Relaxed structures from a DFT study of Al(C2H5)2(acac) adsorbed on Al/Ir-terminated IrAl(110)

They can include metastable forms and reference structures, such as a clean host or a free molecule. Learned potentials proposed many of the starting structures, and made any amorphous part.

A slab (Al57C9H17Ir56O2), relaxed in rev-vdW-DF2 with the first 56 atoms held:
141
Lattice="14.7277 0 0 -4.9092 12.1497 0 0 0 27.5" pbc="T T F"
Al 3.682 0 6
Al 11.046 0 6
Ir 1.227 0.868 6
Ir 8.591 0.868 6
Al 6.137 1.736 6
Al 13.5 1.736 6
Ir 3.682 2.603 6
Ir 11.046 2.603 6
Al 1.227 3.471 6
Al 8.591 3.471 6
Ir -1.227 4.339 6
Ir 6.137 4.339 6
Al 3.682 5.207 6
Al 11.046 5.207 6
Ir 1.227 6.075 6
Ir 8.591 6.075 6
Al -1.227 6.943 6
Al 6.137 6.943 6
Ir 3.682 7.811 6
Ir 11.046 7.811 6
Al 1.227 8.678 6
Al 8.591 8.678 6
Ir -1.227 9.546 6
Ir 6.137 9.546 6
Al -3.682 10.414 6
Al 3.682 10.414 6
Ir 1.227 11.282 6
Ir 8.591 11.282 6
Al 0 0 8.126
Al 7.364 0 8.126
Ir 4.909 0.868 8.126
Ir 12.273 0.868 8.126
Al 2.455 1.736 8.126
Al 9.819 1.736 8.126
Ir 0 2.603 8.126
Ir 7.364 2.603 8.126
Al 4.909 3.471 8.126
Al 12.273 3.471 8.126
Ir 2.455 4.339 8.126
Ir 9.819 4.339 8.126
Al 0 5.207 8.126
Al 7.364 5.207 8.126
Ir -2.455 6.075 8.126
Ir 4.909 6.075 8.126
Al 2.455 6.943 8.126
Al 9.819 6.943 8.126
Ir 0 7.811 8.126
Ir 7.364 7.811 8.126
Al -2.455 8.678 8.126
Al 4.909 8.678 8.126
Ir 2.455 9.546 8.126
Ir 9.819 9.546 8.126
Al 0 10.414 8.126
Al 7.364 10.414 8.126
Ir -2.455 11.282 8.126
Ir 4.909 11.282 8.126
Ir 1.225 0.866 10.192
Ir 8.612 0.85 10.205
Al 6.127 1.742 10.24
Ir 3.679 2.606 10.195
Ir 11.061 2.592 10.186
Al 8.591 3.477 10.246
Ir -1.218 4.336 10.19
Ir 6.109 4.365 10.193
Ir 1.24 6.066 10.193
Ir 8.585 6.097 10.19
Ir 3.691 7.804 10.219
Ir 11.054 7.806 10.19
Al 1.212 8.671 10.231
Ir -1.229 9.543 10.189
Al -3.678 10.421 10.244
Ir 1.218 11.289 10.177
Ir 8.577 11.266 10.208
Al 3.675 -0.001 10.264
Al 13.514 1.733 10.256
Al 1.234 3.469 10.26
Al 3.692 5.208 10.299
Al 11.058 5.202 10.255
Al -1.219 6.939 10.259
Al 6.152 6.954 10.321
Al 8.587 8.681 10.285
Ir 6.121 9.566 10.333
Al 3.679 10.439 10.317
Al 6.135 12.14 10.315
Ir 7.352 2.565 12.234
Ir 2.315 9.552 12.249
Ir 9.876 9.555 12.242
Ir 4.896 0.877 12.261
Ir 12.343 0.872 12.27
Ir 0.023 2.605 12.27
Ir 2.454 4.314 12.282
Ir 9.867 4.301 12.257
Ir -2.412 6.056 12.266
Ir 0.013 7.807 12.264
Ir -2.462 11.274 12.267
Al 9.832 1.768 12.407
Al 7.431 5.077 12.422
Ir 5.029 6.077 12.409
Al 2.441 6.886 12.448
Al 4.74 8.721 12.368
Al 2.402 12.123 12.408
Al 0.032 0.009 12.523
Al 2.451 1.71 12.528
Al 4.913 3.473 12.508
Al 12.317 3.468 12.515
Al 0.016 5.202 12.519
Al 9.943 6.888 12.455
Ir 7.573 7.609 12.454
Al -2.413 8.667 12.506
Al -0.071 10.426 12.547
Ir 4.911 11.362 12.542
Al 7.412 10.411 12.646
O 4.678 8.429 14.191
C 5.253 7.096 14.331
H 9.896 1.523 14.375
O 7.08 9.753 14.435
C 9.651 0.427 14.465
C 6.736 7.245 14.469
C 7.576 8.415 14.492
H 7.582 1.038 14.747
Al 5.283 10.083 14.732
H 7.204 6.374 14.944
H 9.581 9.09 14.947
H 10.507 0.166 15.115
C 8.338 0.411 15.255
H 3.518 6.297 15.348
C 8.83 8.381 15.333
H 9.275 7.376 15.363
H 2.996 11.557 15.371
C 4.601 6.388 15.506
H 5.013 5.375 15.621
H 8.48 0.841 16.261
H 4.776 6.952 16.441
H 8.57 8.686 16.363
C 5.087 10.169 16.694
H 5.436 9.155 16.976
H 4.035 10.205 17.018
H 6.978 11.197 17.134
H 10.458 0.077 17.319
C 5.925 11.202 17.461
H 5.922 11.014 18.547

A slab (Al57C9H17Ir56O2), relaxed in rev-vdW-DF2 with the first 56 atoms held:
141
Lattice="14.7277 0 0 -4.9092 12.1497 0 0 0 27.5" pbc="T T F"
Al 3.682 0 6
Al 11.046 0 6
Ir 1.227 0.868 6
Ir 8.591 0.868 6
Al 6.137 1.736 6
Al 13.5 1.736 6
Ir 3.682 2.603 6
Ir 11.046 2.603 6
Al 1.227 3.471 6
Al 8.591 3.471 6
Ir -1.227 4.339 6
Ir 6.137 4.339 6
Al 3.682 5.207 6
Al 11.046 5.207 6
Ir 1.227 6.075 6
Ir 8.591 6.075 6
Al -1.227 6.943 6
Al 6.137 6.943 6
Ir 3.682 7.811 6
Ir 11.046 7.811 6
Al 1.227 8.678 6
Al 8.591 8.678 6
Ir -1.227 9.546 6
Ir 6.137 9.546 6
Al -3.682 10.414 6
Al 3.682 10.414 6
Ir 1.227 11.282 6
Ir 8.591 11.282 6
Al 0 0 8.126
Al 7.364 0 8.126
Ir 4.909 0.868 8.126
Ir 12.273 0.868 8.126
Al 2.455 1.736 8.126
Al 9.819 1.736 8.126
Ir 0 2.603 8.126
Ir 7.364 2.603 8.126
Al 4.909 3.471 8.126
Al 12.273 3.471 8.126
Ir 2.455 4.339 8.126
Ir 9.819 4.339 8.126
Al 0 5.207 8.126
Al 7.364 5.207 8.126
Ir -2.455 6.075 8.126
Ir 4.909 6.075 8.126
Al 2.455 6.943 8.126
Al 9.819 6.943 8.126
Ir 0 7.811 8.126
Ir 7.364 7.811 8.126
Al -2.455 8.678 8.126
Al 4.909 8.678 8.126
Ir 2.455 9.546 8.126
Ir 9.819 9.546 8.126
Al 0 10.414 8.126
Al 7.364 10.414 8.126
Ir -2.455 11.282 8.126
Ir 4.909 11.282 8.126
Ir 1.244 0.857 10.225
Ir 8.595 0.866 10.192
Al 13.483 1.723 10.229
Ir 11.042 2.602 10.19
Al 8.595 3.48 10.249
Ir 6.131 4.332 10.203
Ir -1.243 4.351 10.177
Ir 1.23 6.074 10.189
Ir 8.59 6.077 10.194
Ir 3.692 7.803 10.187
Ir 11.044 7.818 10.199
Ir 6.143 9.544 10.192
Ir -1.253 9.572 10.206
Ir 1.216 11.305 10.194
Ir 8.601 11.273 10.197
Al 3.694 0.013 10.315
Al 6.138 1.745 10.277
Ir 3.695 2.583 10.291
Al 1.218 3.469 10.258
Al 3.697 5.201 10.267
Al 11.039 5.211 10.268
Al 6.143 6.939 10.264
Al -1.235 6.952 10.256
Al 1.227 8.679 10.258
Al 8.595 8.677 10.262
Al -3.674 10.419 10.302
Al 3.691 10.409 10.257
Al 6.143 12.147 10.262
Ir -0.115 2.605 12.221
Ir 7.396 2.627 12.247
Ir 12.279 0.868 12.268
Ir 9.807 4.336 12.269
Ir 2.437 4.372 12.271
Ir 4.94 6.064 12.276
Ir 12.258 6.087 12.271
Ir -0.001 7.777 12.265
Ir 7.376 7.811 12.273
Ir 2.496 9.518 12.262
Ir 9.814 9.53 12.284
Ir 4.941 11.265 12.267
Al -0.052 5.193 12.427
Al 0.061 10.307 12.418
Ir -2.345 11.332 12.413
Al 2.557 12.105 12.442
Ir 5.091 0.72 12.451
Al 9.847 1.73 12.5
Al 2.293 1.8 12.521
Al 12.215 3.482 12.53
Al 7.37 5.216 12.523
Al 9.809 6.922 12.522
Al 2.474 6.968 12.453
Al -2.449 8.691 12.507
Al 4.942 8.665 12.517
Al 7.371 10.413 12.521
Al 9.806 12.117 12.455
Al 4.902 3.461 12.743
H 2.113 4.712 14.168
C 2.814 0.134 14.372
O 2.248 1.492 14.374
C 4.306 0.27 14.472
C 5.135 1.456 14.495
O 4.583 2.787 14.537
H 7.14 2.151 14.929
H -0.123 11.543 14.922
H 6.874 0.417 15.287
C 6.41 1.415 15.305
C 2.115 4.493 15.307
H -3.808 11.371 15.328
H 0.025 3.841 15.398
Al 3.005 2.754 15.526
H 0.22 5.606 15.533
H -2.296 10.458 15.518
C -2.726 11.469 15.49
H 2.749 5.32 15.677
C 0.677 4.636 15.799
H 6.173 1.674 16.352
H -2.555 11.953 16.467
H 0.643 4.558 16.899
H 3.977 1.19 17.364
C 3.371 2.113 17.357
H 2.419 1.836 17.845
H 5.039 3.497 17.753
C 4.074 3.2 18.195
H 3.465 4.115 18.264
H 4.278 2.87 19.226

A slab (Al57C9H17Ir56O2), relaxed in rev-vdW-DF2 with the first 56 atoms held:
141
Lattice="14.7277 0 0 -4.9092 12.1497 0 0 0 27.5" pbc="T T F"
Al 3.682 0 6
Al 11.046 0 6
Ir 1.227 0.868 6
Ir 8.591 0.868 6
Al 6.137 1.736 6
Al 13.5 1.736 6
Ir 3.682 2.603 6
Ir 11.046 2.603 6
Al 1.227 3.471 6
Al 8.591 3.471 6
Ir -1.227 4.339 6
Ir 6.137 4.339 6
Al 3.682 5.207 6
Al 11.046 5.207 6
Ir 1.227 6.075 6
Ir 8.591 6.075 6
Al -1.227 6.943 6
Al 6.137 6.943 6
Ir 3.682 7.811 6
Ir 11.046 7.811 6
Al 1.227 8.678 6
Al 8.591 8.678 6
Ir -1.227 9.546 6
Ir 6.137 9.546 6
Al -3.682 10.414 6
Al 3.682 10.414 6
Ir 1.227 11.282 6
Ir 8.591 11.282 6
Al 0 0 8.126
Al 7.364 0 8.126
Ir 4.909 0.868 8.126
Ir 12.273 0.868 8.126
Al 2.455 1.736 8.126
Al 9.819 1.736 8.126
Ir 0 2.603 8.126
Ir 7.364 2.603 8.126
Al 4.909 3.471 8.126
Al 12.273 3.471 8.126
Ir 2.455 4.339 8.126
Ir 9.819 4.339 8.126
Al 0 5.207 8.126
Al 7.364 5.207 8.126
Ir -2.455 6.075 8.126
Ir 4.909 6.075 8.126
Al 2.455 6.943 8.126
Al 9.819 6.943 8.126
Ir 0 7.811 8.126
Ir 7.364 7.811 8.126
Al -2.455 8.678 8.126
Al 4.909 8.678 8.126
Ir 2.455 9.546 8.126
Ir 9.819 9.546 8.126
Al 0 10.414 8.126
Al 7.364 10.414 8.126
Ir -2.455 11.282 8.126
Ir 4.909 11.282 8.126
Ir 1.244 0.845 10.196
Ir 8.589 0.865 10.197
Al 6.148 1.738 10.245
Ir 3.686 2.605 10.186
Ir 11.04 2.603 10.189
Al 1.224 3.47 10.245
Ir -1.219 4.34 10.184
Ir 6.144 4.341 10.191
Al 11.043 5.197 10.236
Ir 1.212 6.103 10.203
Ir 8.59 6.084 10.192
Al 6.143 6.95 10.246
Ir 3.673 7.836 10.199
Ir 11.042 7.819 10.218
Ir 6.132 9.548 10.2
Ir 1.228 11.259 10.221
Ir 8.594 11.253 10.195
Al 6.136 12.147 10.247
Al 3.69 0.001 10.286
Al 13.493 1.734 10.265
Al 8.591 3.472 10.271
Al 3.697 5.201 10.253
Al -1.207 6.937 10.299
Al 1.206 8.681 10.279
Al 8.59 8.684 10.294
Ir -1.227 9.54 10.305
Al -3.679 10.424 10.305
Al 3.681 10.427 10.283
Ir 4.946 0.919 12.252
Ir 12.214 0.87 12.268
Ir -0.011 2.645 12.265
Ir 7.352 2.607 12.274
Ir 2.442 4.331 12.25
Ir 9.836 4.351 12.265
Ir 12.271 5.976 12.25
Ir 4.946 6.104 12.254
Al 2.531 6.853 12.333
Ir 7.347 7.803 12.282
Ir 2.385 9.579 12.327
Ir 4.929 11.309 12.274
Al 14.617 0.097 12.421
Al 9.769 6.943 12.436
Al -2.473 8.543 12.353
Ir 9.847 9.648 12.389
Al 7.375 0.019 12.5
Al 2.453 1.824 12.462
Al 9.788 1.767 12.533
Al 12.262 3.421 12.54
Al 4.913 3.519 12.503
Al 0.007 5.22 12.517
Al 7.379 5.186 12.519
Ir 0.143 7.832 12.549
Al 4.909 8.712 12.453
Al 7.371 10.414 12.508
Ir -2.568 11.488 12.453
Al -0.095 10.503 12.662
H 2.391 9.055 14.096
O -2.821 8.485 14.191
C 1.462 8.316 14.313
C 10.842 9.482 14.315
O -0.79 10.246 14.513
C -3.247 10.825 14.465
C -1.859 11.187 14.531
H 2.939 6.683 14.634
Al -1.059 8.395 14.716
H -3.913 11.563 14.926
H 4.376 0.686 14.996
H 0.989 9.024 15.015
C 2.126 7.22 15.159
H 9.498 8.117 15.325
C 3.442 0.233 15.366
H 2.656 1.001 15.372
H 1.397 6.457 15.46
C 9.919 9.122 15.466
H 9.083 9.833 15.514
H 2.58 7.657 16.064
H -0.675 6.552 16.419
H 10.461 9.151 16.426
H -1.297 12.041 16.403
C -0.856 7.637 16.528
H 0.064 8.036 16.991
H -2.958 7.385 17.098
C -2.04 7.852 17.482
H -2.255 8.922 17.635
H -1.848 7.419 18.477

A slab (Al57C9H17Ir56O2), relaxed in rev-vdW-DF2 with the first 56 atoms held:
141
Lattice="14.7277 0 0 -4.9092 12.1497 0 0 0 27.5" pbc="T T F"
Al 3.682 0 6
Al 11.046 0 6
Ir 1.227 0.868 6
Ir 8.591 0.868 6
Al 6.137 1.736 6
Al 13.5 1.736 6
Ir 3.682 2.603 6
Ir 11.046 2.603 6
Al 1.227 3.471 6
Al 8.591 3.471 6
Ir -1.227 4.339 6
Ir 6.137 4.339 6
Al 3.682 5.207 6
Al 11.046 5.207 6
Ir 1.227 6.075 6
Ir 8.591 6.075 6
Al -1.227 6.943 6
Al 6.137 6.943 6
Ir 3.682 7.811 6
Ir 11.046 7.811 6
Al 1.227 8.678 6
Al 8.591 8.678 6
Ir -1.227 9.546 6
Ir 6.137 9.546 6
Al -3.682 10.414 6
Al 3.682 10.414 6
Ir 1.227 11.282 6
Ir 8.591 11.282 6
Al 0 0 8.126
Al 7.364 0 8.126
Ir 4.909 0.868 8.126
Ir 12.273 0.868 8.126
Al 2.455 1.736 8.126
Al 9.819 1.736 8.126
Ir 0 2.603 8.126
Ir 7.364 2.603 8.126
Al 4.909 3.471 8.126
Al 12.273 3.471 8.126
Ir 2.455 4.339 8.126
Ir 9.819 4.339 8.126
Al 0 5.207 8.126
Al 7.364 5.207 8.126
Ir -2.455 6.075 8.126
Ir 4.909 6.075 8.126
Al 2.455 6.943 8.126
Al 9.819 6.943 8.126
Ir 0 7.811 8.126
Ir 7.364 7.811 8.126
Al -2.455 8.678 8.126
Al 4.909 8.678 8.126
Ir 2.455 9.546 8.126
Ir 9.819 9.546 8.126
Al 0 10.414 8.126
Al 7.364 10.414 8.126
Ir -2.455 11.282 8.126
Ir 4.909 11.282 8.126
Ir 1.215 0.905 10.205
Ir 8.601 0.869 10.205
Ir 3.679 2.606 10.2
Ir -1.221 4.322 10.225
Ir 6.135 4.328 10.192
Ir 1.232 6.068 10.196
Ir 8.587 6.067 10.19
Al -1.207 6.959 10.231
Ir 3.682 7.805 10.193
Ir 11.043 7.821 10.174
Ir 6.135 9.54 10.193
Ir -1.224 9.552 10.191
Ir 1.228 11.283 10.195
Ir 8.573 11.304 10.194
Al 3.683 0.009 10.255
Al 11.036 0.001 10.277
Al 6.138 1.728 10.267
Al 13.486 1.731 10.315
Ir 11.062 2.583 10.286
Al 1.222 3.469 10.301
Al 8.591 3.453 10.266
Al 3.679 5.199 10.258
Al 11.051 5.213 10.254
Al 6.129 6.935 10.26
Al 1.23 8.68 10.267
Al 8.589 8.675 10.256
Al -3.676 10.422 10.26
Al 3.672 10.411 10.251
Ir -2.418 6.178 12.218
Ir 4.879 11.259 12.248
Ir 4.906 0.857 12.274
Ir 7.367 2.573 12.279
Ir 2.467 4.342 12.285
Ir 9.795 4.36 12.266
Ir 4.889 6.056 12.267
Ir 0.003 7.817 12.271
Ir 7.36 7.774 12.268
Ir 2.462 9.544 12.27
Ir 9.836 9.52 12.261
Ir -2.412 11.284 12.267
Ir -0.081 2.52 12.412
Al 9.83 6.964 12.433
Al 7.373 10.304 12.446
Al -4.821 12.071 12.417
Ir 12.35 0.651 12.453
Al 2.45 1.744 12.507
Al 4.918 3.445 12.514
Al 12.267 3.638 12.519
Al 0.036 5.217 12.454
Al 7.312 5.185 12.453
Al 2.448 6.959 12.518
Al 4.901 8.646 12.497
Al -2.429 8.726 12.534
Al 0.028 10.406 12.53
Al 2.445 12.142 12.512
Al 9.834 1.742 12.746
H 9.607 4.792 14.151
C 13.668 2.602 14.37
O 12.58 3.592 14.373
C 11.644 0.861 14.5
C 13.039 1.243 14.473
O 10.577 1.829 14.54
H 13.704 0.495 14.923
H 5.408 11.355 14.938
H 0.373 3.91 15.329
C 9.817 4.752 15.291
H 7.13 11.028 15.301
C 6.344 11.799 15.315
H 0.736 2.18 15.503
C -0.076 2.92 15.485
Al 11.135 3.31 15.524
H 10.242 5.755 15.474
H 7.986 3.626 15.71
H 7.746 5.388 15.707
C 8.458 4.587 15.971
H 6.179 12.116 16.359
H -0.583 2.91 16.465
H 8.576 4.609 17.067
H 12.341 1.96 17.408
C 11.597 2.775 17.366
H 10.675 2.34 17.799
H -1.74 4.407 17.875
C 12.055 3.953 18.247
H 11.302 4.757 18.269
H 12.237 3.654 19.292

A slab (Al57C9H17Ir56O2), relaxed in rev-vdW-DF2 with the first 56 atoms held:
141
Lattice="14.7277 0 0 -4.9092 12.1497 0 0 0 27.5" pbc="T T F"
Al 3.682 0 6
Al 11.046 0 6
Ir 1.227 0.868 6
Ir 8.591 0.868 6
Al 6.137 1.736 6
Al 13.5 1.736 6
Ir 3.682 2.603 6
Ir 11.046 2.603 6
Al 1.227 3.471 6
Al 8.591 3.471 6
Ir -1.227 4.339 6
Ir 6.137 4.339 6
Al 3.682 5.207 6
Al 11.046 5.207 6
Ir 1.227 6.075 6
Ir 8.591 6.075 6
Al -1.227 6.943 6
Al 6.137 6.943 6
Ir 3.682 7.811 6
Ir 11.046 7.811 6
Al 1.227 8.678 6
Al 8.591 8.678 6
Ir -1.227 9.546 6
Ir 6.137 9.546 6
Al -3.682 10.414 6
Al 3.682 10.414 6
Ir 1.227 11.282 6
Ir 8.591 11.282 6
Al 0 0 8.126
Al 7.364 0 8.126
Ir 4.909 0.868 8.126
Ir 12.273 0.868 8.126
Al 2.455 1.736 8.126
Al 9.819 1.736 8.126
Ir 0 2.603 8.126
Ir 7.364 2.603 8.126
Al 4.909 3.471 8.126
Al 12.273 3.471 8.126
Ir 2.455 4.339 8.126
Ir 9.819 4.339 8.126
Al 0 5.207 8.126
Al 7.364 5.207 8.126
Ir -2.455 6.075 8.126
Ir 4.909 6.075 8.126
Al 2.455 6.943 8.126
Al 9.819 6.943 8.126
Ir 0 7.811 8.126
Ir 7.364 7.811 8.126
Al -2.455 8.678 8.126
Al 4.909 8.678 8.126
Ir 2.455 9.546 8.126
Ir 9.819 9.546 8.126
Al 0 10.414 8.126
Al 7.364 10.414 8.126
Ir -2.455 11.282 8.126
Ir 4.909 11.282 8.126
Ir 1.237 0.86 10.192
Ir 8.583 0.893 10.194
Ir 3.688 2.595 10.217
Ir 11.051 2.602 10.192
Al 1.213 3.466 10.233
Ir -1.23 4.337 10.189
Al 11.047 5.213 10.247
Ir 1.221 6.082 10.182
Ir 8.577 6.062 10.21
Ir 3.704 7.792 10.209
Ir 11.045 7.807 10.192
Al 1.218 8.683 10.24
Ir -1.229 9.546 10.195
Ir 6.154 9.535 10.187
Ir 1.201 11.306 10.189
Ir 8.601 11.28 10.189
Al 11.058 -0.001 10.252
Al 6.151 1.742 10.316
Al 13.507 1.735 10.26
Al 8.587 3.475 10.288
Ir 6.124 4.355 10.32
Al 3.681 5.231 10.317
Al -1.231 6.941 10.268
Al 6.138 6.931 10.301
Al 8.609 8.677 10.258
Al -3.675 10.411 10.256
Al 3.677 10.418 10.25
Al -1.221 12.147 10.297
Ir 2.425 9.501 12.239
Ir 12.31 0.857 12.266
Ir 0.014 2.604 12.264
Al 4.761 3.499 12.348
Ir 2.326 4.348 12.252
Ir 9.86 4.355 12.251
Ir 12.264 6.063 12.268
Ir -0.009 7.823 12.268
Ir 7.428 7.807 12.267
Ir 9.85 9.554 12.269
Ir 4.962 11.25 12.253
Ir -2.462 11.253 12.281
Ir 5.023 0.85 12.399
Al 2.44 1.676 12.443
Al 2.411 6.915 12.437
Al 4.906 8.715 12.386
Al 2.521 12.019 12.415
Al 0.013 0.002 12.522
Al 9.929 1.691 12.457
Ir 7.548 2.418 12.459
Al 12.308 3.462 12.507
Al -0.065 5.222 12.541
Ir 4.947 6.156 12.53
Al 9.851 6.954 12.513
Al -2.453 8.65 12.53
Al -0.005 10.412 12.517
Al 7.416 10.421 12.487
Al 7.396 5.173 12.697
O 4.647 3.183 14.167
C 5.221 1.854 14.32
H 4.425 8.499 14.271
C 4.821 7.453 14.415
C 6.702 2.005 14.47
C 7.523 3.185 14.524
O 7.004 4.515 14.509
Al 5.182 4.854 14.715
H 6.886 8.121 14.688
H 7.173 1.129 14.932
H 9.523 3.875 14.979
H 3.982 7.075 15.022
H 3.478 1.052 15.324
C 6.084 7.627 15.27
H 9.243 2.148 15.353
C 8.785 3.148 15.353
C 4.559 1.151 15.493
H 4.976 0.143 15.621
H 6.521 6.687 15.64
H 5.867 8.254 16.153
H 4.72 1.723 16.426
H 8.53 3.421 16.392
C 4.615 5.013 16.602
H 3.693 4.41 16.694
H 4.336 6.033 16.907
H 5.988 3.439 17.316
H 6.601 5.083 17.544
C 5.686 4.47 17.567
H 5.332 4.452 18.61
